Relaxed surfaces of Am2CO2N2 (P-3m1)

Miller indices refer to the conventional cell with roughly a = 3.8 Å, c = 8.3 Å. A slab's termination, or an adsorbate's site, needn't be the most stable one. Unless it was free, the lattice is the bulk crystal's, which may come from another functional.

A (0001) slab (4 Am, 2 C, 4 N and 4 O atoms), relaxed in r2SCAN:
14
Lattice="3.8696 0 0 -1.9348 3.3512 0 0 0 29.9527" pbc="T T F"
O 0 2.234 7.648
Am 1.935 1.117 8.273
N 0 0 9.651
C 0 0 10.88
N 0 0 12.109
Am 0 2.234 13.476
O 1.935 1.117 14.131
O 0 2.234 15.822
Am 1.935 1.117 16.477
N 0 0 17.844
C 0 0 19.073
N 0 0 20.302
Am 0 2.234 21.68
O 1.935 1.117 22.305

A (01-11) slab (8 Am, 4 C, 8 N and 8 O atoms), relaxed in r2SCAN:
28
Lattice="3.8696 0 0 -1.9348 8.8595 0 0 0 26.2198" pbc="T T F"
O 1.935 4.618 7.783
N 0 0.997 8.279
Am 0 5.683 8.412
C 1.935 8.651 8.504
Am 1.935 2.593 8.753
N 1.935 7.44 8.751
O 0 3.63 9.485
O 0 6.113 10.688
N 1.935 2.379 11.312
Am 1.935 7.185 11.418
C 1.935 1.18 11.579
Am 0 4.045 11.757
N 0 8.844 11.849
O 1.935 5.105 12.48
O 1.935 7.561 13.742
N 0 3.823 14.373
Am 0 8.622 14.465
C 0 2.627 14.643
Am 1.935 5.481 14.804
N 0 1.428 14.91
O 0 6.554 15.533
O 1.935 0.177 16.737
Am 0 1.215 17.469
N 1.935 5.227 17.471
C 1.935 4.016 17.718
Am 0 6.984 17.81
N 1.935 2.81 17.943
O 1.935 8.049 18.439

A (11-22) slab (12 Am, 6 C, 12 N and 12 O atoms), relaxed in r2SCAN:
42
Lattice="6.7024 0 0 0 9.0683 0 0 0 25.272" pbc="T T F"
Am 2.457 2.582 7.782
O 4.554 3.127 7.984
N 4.136 7.389 8.077
C 3.725 8.475 8.378
N 3.326 0.554 8.708
O 2.35 4.508 8.715
Am 4.458 5.189 9.074
Am 5.564 1.647 9.414
O 1.117 2.201 9.543
N 6.551 6.311 9.959
C 6.643 7.499 10.193
O 5.601 3.663 10.481
N 0.02 8.704 10.467
Am 1.122 4.303 10.692
Am 2.228 0.735 11.079
N 3.347 5.466 11.316
O 4.46 1.331 11.389
C 3.347 6.617 11.754
O 2.209 2.827 12.135
N 3.344 7.759 12.192
Am 4.453 3.413 12.467
Am 5.603 8.939 12.805
O 1.145 0.457 13.137
N 0.009 4.594 13.08
C 0.006 5.736 13.517
O 5.595 1.953 13.882
N 0.006 6.886 13.956
Am 1.125 2.549 14.192
Am 2.231 8.049 14.58
N 3.334 3.649 14.804
O 4.454 8.689 14.79
C 3.413 4.854 15.078
N 3.504 6.042 15.313
O 2.237 1.083 15.729
Am 4.491 1.637 15.858
Am 5.597 7.163 16.198
N 0.028 2.73 16.563
O 1.002 7.844 16.556
C 6.331 3.878 16.893
N 5.919 4.963 17.194
O 5.501 0.157 17.288
Am 0.897 0.702 17.489
